Relaxed point defects in Al5S3As3 (Pmc21)

Each is one defect in a periodic cell, named by the atoms that it adds and removes. Nearby atoms may have rearranged, and its site needn't be the most stable one. Unless it was free, the lattice is the bulk crystal's, which may come from another functional.

Ge in place of one As atom (Al40As23GeS24, charge +2, atomic moments summing to 0.5 μB), relaxed in HSE06:
88
Lattice="11.5528 -6.7848 0 -11.5528 -6.7848 0 0 -6.7848 -12.7507" pbc="T T T"
Al 1.72 -15.958 -12.686
Al -1.775 -15.927 -12.679
Al -1.725 -9.167 -12.673
Al 1.771 -9.15 -12.683
S -1.876 -15.905 -10.359
S 1.77 -15.926 -10.369
As -7.936 -12.512 -10.391
As -3.646 -12.484 -10.386
As 3.717 -12.47 -10.371
As 7.834 -12.458 -10.365
S -1.774 -9.125 -10.358
S 1.873 -9.144 -10.363
As 5.775 -9.082 -10.388
S 0.01 -12.31 -10.243
S -0.034 -5.516 -10.248
Ge -5.768 -9.109 -9.861
Al -5.801 -11.681 -9.688
Al -3.729 -14.813 -9.611
Al 3.55 -14.775 -9.61
Al 5.776 -11.391 -9.595
Al -3.56 -7.974 -9.588
Al 3.72 -8.047 -9.61
Al -9.842 -11.26 -9.471
Al 1.767 -11.262 -9.484
Al -1.724 -11.245 -9.467
Al 9.774 -11.24 -9.48
As -5.775 -11.197 -7.287
As -3.717 -14.674 -7.172
As 3.699 -14.674 -7.169
As 5.783 -11.278 -7.162
S -9.702 -11.244 -7.169
S -1.852 -11.233 -7.165
S 1.887 -11.235 -7.171
S 9.676 -11.221 -7.166
As 3.727 -7.894 -7.171
S 0.011 -14.863 -7.084
S 0.007 -8.086 -7.086
As -3.672 -7.872 -7.149
Al -7.842 -12.341 -6.482
Al -3.707 -12.338 -6.482
Al 3.73 -12.341 -6.427
Al 7.839 -12.331 -6.411
Al 5.782 -8.962 -6.4
Al -5.76 -8.894 -6.413
Al -1.757 -15.875 -6.304
Al -9.801 -9.116 -6.286
Al -1.737 -9.106 -6.273
Al 1.77 -9.102 -6.308
As -3.721 -12.402 -4.035
As 3.698 -12.439 -3.989
S -9.681 -9.084 -3.981
S -1.86 -9.077 -3.968
S 1.865 -9.097 -3.994
S 9.694 -9.088 -3.988
As -5.772 -9.034 -4.005
As -3.695 -5.644 -3.976
As 3.722 -5.621 -4.037
S -0.018 -12.241 -3.91
As 5.779 -9.04 -3.907
S 0.012 -5.452 -3.906
Al -5.776 -11.354 -3.264
Al -7.83 -7.976 -3.251
Al 3.672 -7.932 -3.274
Al 7.884 -7.928 -3.269
Al 5.774 -11.413 -3.238
Al -3.716 -7.969 -3.247
Al -1.772 -11.213 -3.122
Al 1.749 -11.233 -3.133
Al -1.747 -4.437 -3.121
Al 1.774 -4.432 -3.126
Al 5.774 -8.974 -0.886
S -1.885 -11.27 -0.803
S 1.853 -11.281 -0.813
As -7.845 -7.942 -0.816
As -3.71 -7.936 -0.813
As 3.64 -7.893 -0.803
As 7.908 -7.89 -0.796
As -5.782 -4.579 -0.757
S -1.858 -4.489 -0.802
S 1.882 -4.491 -0.806
As 5.775 -4.519 -0.836
S -0.013 -8.121 -0.717
S 0.01 -1.338 -0.714
Al -5.777 -8.99 -0.068
Al -7.881 -5.635 -0.078
Al -3.681 -5.628 -0.074
Al 3.74 -5.569 -0.057
Al 7.811 -5.565 -0.05

Ge in place of one As atom (Al40As23GeS24, charge +1, atomic moments summing to 1 μB), relaxed in HSE06:
88
Lattice="11.5528 -6.7848 0 -11.5528 -6.7848 0 0 -6.7848 -12.7507" pbc="T T T"
Al -1.775 -15.913 -12.682
Al 1.739 -15.93 -12.68
Al -1.738 -9.143 -12.679
Al 1.776 -9.133 -12.682
S -1.882 -15.882 -10.364
S 1.771 -15.901 -10.361
As 3.709 -12.456 -10.375
As -7.884 -12.449 -10.383
As -3.682 -12.434 -10.383
As 7.845 -12.443 -10.376
S -1.769 -9.108 -10.361
S 1.883 -9.112 -10.365
As 5.775 -9.064 -10.39
Ge -5.768 -8.989 -10.323
S 0.012 -12.278 -10.248
S -0.023 -5.488 -10.249
Al -3.735 -14.773 -9.623
Al 3.599 -14.784 -9.635
Al -5.789 -11.524 -9.603
Al 5.776 -11.386 -9.621
Al -3.599 -7.985 -9.64
Al 3.73 -7.997 -9.62
Al -9.82 -11.242 -9.474
Al -1.739 -11.234 -9.476
Al 1.772 -11.237 -9.485
Al 9.776 -11.223 -9.486
As -3.71 -14.699 -7.187
As 3.697 -14.703 -7.191
S -9.684 -11.259 -7.165
As -5.78 -11.286 -7.198
S -1.873 -11.256 -7.167
S 1.884 -11.256 -7.171
As 5.776 -11.306 -7.193
S 9.667 -11.251 -7.172
As -3.696 -7.914 -7.192
As 3.71 -7.916 -7.185
S 0.002 -14.902 -7.075
S 0 -8.118 -7.076
Al -5.774 -8.957 -6.453
Al -7.84 -12.383 -6.44
Al -3.716 -12.381 -6.443
Al 3.731 -12.376 -6.438
Al 7.822 -12.374 -6.437
Al 5.776 -8.986 -6.445
Al -9.79 -9.131 -6.287
Al -1.765 -9.127 -6.288
Al 1.771 -9.127 -6.299
Al 9.781 -9.123 -6.3
As -3.712 -12.43 -4.001
As 3.709 -12.438 -3.994
S -9.669 -9.092 -3.978
S -1.883 -9.09 -3.978
S 1.885 -9.094 -3.983
S 9.669 -9.093 -3.983
As -5.776 -9.043 -4.025
As 5.778 -9.043 -4.005
As -3.71 -5.651 -3.992
As 3.711 -5.648 -3.998
S -0.005 -12.234 -3.899
S 0.004 -5.45 -3.897
Al -5.776 -11.36 -3.264
Al 5.776 -11.361 -3.261
Al -7.818 -7.973 -3.251
Al -3.734 -7.971 -3.25
Al 3.73 -7.97 -3.258
Al 7.825 -7.967 -3.259
Al -1.771 -11.221 -3.117
Al 1.766 -11.228 -3.123
Al -1.766 -4.442 -3.123
Al 1.771 -4.438 -3.114
S -1.88 -11.258 -0.801
S 1.873 -11.265 -0.805
As -7.84 -7.924 -0.813
As -3.712 -7.922 -0.812
As 3.679 -7.907 -0.796
As 7.876 -7.904 -0.797
As -5.778 -4.534 -0.792
S -1.875 -4.478 -0.804
S 1.88 -4.478 -0.798
As 5.776 -4.521 -0.832
S -0.009 -8.117 -0.72
S 0.013 -1.334 -0.721
Al 5.779 -8.963 -0.211
Al -5.776 -8.99 -0.07
Al -7.844 -5.61 -0.071
Al -3.712 -5.606 -0.071
Al 3.732 -5.581 -0.06
Al 7.822 -5.576 -0.06

Ge in place of one As atom (Al40As23GeS24, atomic moments summing to 0.5 μB), relaxed in HSE06:
88
Lattice="11.5528 -6.7848 0 -11.5528 -6.7848 0 0 -6.7848 -12.7507" pbc="T T T"
Al -1.777 -15.909 -12.679
Al 1.752 -15.922 -12.666
Al -1.753 -9.138 -12.666
Al 1.776 -9.123 -12.679
S -1.866 -15.883 -10.364
S 1.807 -15.885 -10.358
As -7.859 -12.474 -10.371
As -3.694 -12.476 -10.372
As 3.694 -12.415 -10.377
As 7.859 -12.418 -10.378
S -1.808 -9.101 -10.357
S 1.865 -9.097 -10.364
As 5.776 -9.055 -10.385
Ge -5.776 -9.082 -10.291
S 0.001 -12.255 -10.247
S -0.002 -5.47 -10.247
Al 3.684 -14.755 -9.691
Al -5.775 -11.426 -9.653
Al -3.684 -7.972 -9.689
Al -3.721 -14.782 -9.622
Al 5.777 -11.377 -9.633
Al 3.721 -7.996 -9.623
Al -9.779 -11.235 -9.493
Al -1.774 -11.236 -9.493
Al 1.763 -11.221 -9.486
Al 9.789 -11.222 -9.486
As -3.709 -14.711 -7.182
As 3.713 -14.701 -7.219
S -9.667 -11.259 -7.175
As -5.777 -11.318 -7.201
S -1.887 -11.26 -7.174
S 1.881 -11.257 -7.167
As 5.776 -11.312 -7.198
S 9.67 -11.258 -7.166
As -3.716 -7.918 -7.217
As 3.707 -7.924 -7.183
S -0.001 -14.911 -7.064
S 0.001 -8.126 -7.064
Al -5.778 -8.992 -6.466
Al -7.822 -12.388 -6.442
Al -3.732 -12.389 -6.443
Al 3.732 -12.386 -6.445
Al 7.819 -12.388 -6.445
Al 5.775 -8.994 -6.444
Al -9.768 -9.129 -6.31
Al -1.785 -9.13 -6.31
Al 1.774 -9.133 -6.291
Al 9.778 -9.134 -6.291
As -3.709 -12.44 -3.999
As 3.715 -12.438 -3.996
S -9.664 -9.095 -3.993
S -1.89 -9.096 -3.993
S 1.886 -9.099 -3.973
S 9.665 -9.099 -3.973
As -5.777 -9.047 -4.027
As 5.776 -9.045 -4.005
As -3.715 -5.655 -3.997
As 3.709 -5.653 -3.999
S -0.001 -12.228 -3.888
S 0 -5.443 -3.887
Al -5.775 -11.364 -3.265
Al -7.815 -7.976 -3.256
Al -3.738 -7.977 -3.254
Al 5.777 -11.359 -3.245
Al 3.733 -7.971 -3.247
Al 7.819 -7.972 -3.246
Al -1.776 -11.221 -3.116
Al 1.775 -11.23 -3.11
Al -1.776 -4.445 -3.11
Al 1.775 -4.435 -3.116
S -1.878 -11.251 -0.802
S 1.884 -11.259 -0.796
As -7.838 -7.918 -0.818
As -3.716 -7.92 -0.817
As 3.686 -7.899 -0.795
As 7.865 -7.902 -0.793
As -5.777 -4.516 -0.784
S -1.885 -4.476 -0.795
S 1.877 -4.465 -0.803
As 5.776 -4.523 -0.832
S -0.005 -8.128 -0.725
S 0.004 -1.344 -0.725
Al -5.778 -8.993 -0.065
Al 5.774 -8.948 -0.125
Al -7.831 -5.607 -0.051
Al -3.723 -5.608 -0.051
Al 3.726 -5.573 -0.057
Al 7.825 -5.575 -0.057

Ge in place of one As atom (Al40As23GeS24, charge -1), relaxed in HSE06:
88
Lattice="11.5528 -6.7848 0 -11.5528 -6.7848 0 0 -6.7848 -12.7507" pbc="T T T"
Al -1.779 -15.914 -12.678
Al 1.782 -15.91 -12.665
Al -1.783 -9.125 -12.666
Al 1.779 -9.128 -12.678
S -1.872 -15.879 -10.364
S 1.835 -15.87 -10.354
As -7.836 -12.453 -10.373
As -3.715 -12.456 -10.375
As 3.693 -12.44 -10.369
As 7.858 -12.442 -10.37
S -1.837 -9.086 -10.355
S 1.871 -9.093 -10.364
As 5.776 -9.06 -10.385
Ge -5.777 -9.04 -10.378
S -0.007 -12.242 -10.245
S 0.005 -5.458 -10.245
Al -3.727 -14.763 -9.635
Al 3.751 -14.787 -9.64
Al 5.777 -11.389 -9.644
Al -5.775 -11.329 -9.648
Al -3.752 -8.003 -9.639
Al 3.727 -7.977 -9.636
Al -9.765 -11.219 -9.506
Al -1.789 -11.219 -9.506
Al 1.773 -11.225 -9.499
Al 9.778 -11.225 -9.499
As -3.71 -14.707 -7.193
As 3.693 -14.697 -7.185
S -9.661 -11.253 -7.18
As -5.777 -11.327 -7.198
S -1.892 -11.254 -7.18
S 1.884 -11.257 -7.177
As 5.776 -11.317 -7.204
S 9.666 -11.258 -7.177
As -3.697 -7.914 -7.183
As 3.708 -7.92 -7.194
S -0.002 -14.914 -7.058
S 0.002 -8.128 -7.058
Al -5.779 -8.992 -6.48
Al 5.774 -8.995 -6.454
Al -7.817 -12.383 -6.442
Al -3.737 -12.385 -6.443
Al 3.729 -12.39 -6.439
Al 7.822 -12.391 -6.439
Al -9.771 -9.129 -6.292
Al -1.783 -9.129 -6.293
Al 1.781 -9.136 -6.302
Al 9.771 -9.137 -6.303
As -3.707 -12.437 -4.005
As 3.708 -12.435 -4.001
S -9.671 -9.099 -3.975
S -1.884 -9.1 -3.976
S 1.887 -9.102 -3.99
S 9.665 -9.103 -3.99
As -5.777 -9.047 -4.03
As 5.776 -9.043 -4.022
As -3.709 -5.653 -4.001
As 3.708 -5.65 -4.004
S 0.002 -12.222 -3.875
S -0.003 -5.437 -3.874
Al -5.775 -11.363 -3.261
Al 5.777 -11.365 -3.262
Al -7.814 -7.973 -3.255
Al -3.739 -7.974 -3.254
Al 3.73 -7.968 -3.254
Al 7.822 -7.97 -3.253
Al -1.78 -11.226 -3.103
Al 1.783 -11.223 -3.101
Al -1.784 -4.439 -3.1
Al 1.78 -4.441 -3.102
S -1.892 -11.259 -0.793
S 1.891 -11.258 -0.79
As -7.838 -7.917 -0.816
As -3.716 -7.919 -0.815
As 3.709 -7.924 -0.831
As 7.842 -7.925 -0.83
As -5.777 -4.518 -0.844
S -1.892 -4.475 -0.79
S 1.892 -4.473 -0.793
As 5.776 -4.534 -0.826
S 0 -8.142 -0.716
S 0 -1.357 -0.716
Al -5.778 -9 -0.068
Al -7.804 -5.595 -0.057
Al -3.75 -5.597 -0.058
Al 3.734 -5.617 -0.054
Al 7.818 -5.618 -0.054
Al 5.775 -8.988 -0.023

Ge in place of one As atom (Al40As23GeS24, charge +3), relaxed in HSE06:
88
Lattice="11.5528 -6.7848 0 -11.5528 -6.7848 0 0 -6.7848 -12.7507" pbc="T T T"
Al -1.795 -15.928 -12.685
Al 1.737 -9.161 -12.693
Al -1.784 -9.144 -12.654
S 1.634 -15.993 -10.437
S -1.917 -15.901 -10.368
As -8.032 -12.566 -10.433
As 3.701 -12.493 -10.398
As -3.719 -12.428 -10.384
S 1.836 -9.174 -10.369
As 5.748 -9.081 -10.407
As 7.785 -12.493 -10.348
S -0.056 -12.289 -10.258
S -2.006 -9.115 -10.341
S -0.118 -5.56 -10.262
Al 3.314 -14.769 -9.701
Al -5.928 -11.762 -9.696
Al -3.764 -14.789 -9.63
Al 5.767 -11.384 -9.605
Al 3.687 -8.084 -9.627
Al -9.92 -11.322 -9.503
Al 1.727 -11.284 -9.502
Al -1.77 -11.207 -9.45
Al 9.722 -11.24 -9.482
Al -3.682 -7.93 -9.364
Ge -5.97 -9.128 -9.222
As 3.871 -14.728 -7.273
As -5.753 -11.148 -7.308
As -3.663 -14.643 -7.19
S -9.713 -11.286 -7.204
S 1.96 -11.273 -7.2
As 5.882 -11.251 -7.179
S -1.806 -11.192 -7.152
S 9.742 -11.164 -7.168
As 3.791 -7.889 -7.195
S 0.131 -14.824 -7.108
S 0.111 -8.115 -7.117
As -3.485 -7.793 -6.979
Al -7.848 -12.343 -6.494
Al -3.633 -12.315 -6.491
Al 3.844 -12.319 -6.492
Al 5.842 -8.938 -6.399
Al -1.67 -15.816 -6.322
Al 7.934 -12.256 -6.336
Al -9.74 -9.18 -6.338
Al 1.857 -9.13 -6.324
Al -5.554 -8.851 -6.312
Al -1.597 -9.089 -6.189
As 3.718 -12.474 -4.058
As -3.712 -12.385 -4.053
As 3.735 -5.624 -4.055
S -9.629 -9.105 -4.048
S 1.893 -9.125 -4.022
S 9.735 -9.054 -4.007
S -0.034 -12.262 -3.943
S -1.79 -9.071 -3.9
As -5.73 -9.035 -3.942
As 5.798 -9.043 -3.915
As -3.67 -5.606 -3.922
S 0.003 -5.439 -3.918
Al -5.765 -11.371 -3.254
Al -7.814 -7.983 -3.261
Al 3.685 -7.941 -3.296
Al 7.906 -7.917 -3.299
Al 5.771 -11.417 -3.245
Al 1.753 -11.272 -3.196
Al -3.658 -7.945 -3.224
Al 1.779 -4.445 -3.151
Al -1.758 -11.222 -3.099
Al -1.724 -4.393 -3.093
S 1.831 -11.306 -0.874
Al 5.757 -8.976 -0.912
S -1.9 -11.283 -0.783
As -7.876 -7.956 -0.835
As -3.725 -7.923 -0.795
As 3.618 -7.901 -0.831
As 7.888 -7.887 -0.842
As -5.811 -4.581 -0.776
S -1.861 -4.472 -0.774
S 1.86 -4.497 -0.831
As 5.768 -4.529 -0.829
S -0.049 -8.107 -0.744
S -0.028 -1.324 -0.669
Al -5.798 -8.99 -0.088
Al -7.903 -5.646 -0.122
Al -3.703 -5.606 -0.085
Al 3.716 -5.578 -0.096
Al 1.683 -9.191 -0.028
Al 7.797 -5.592 -0.041
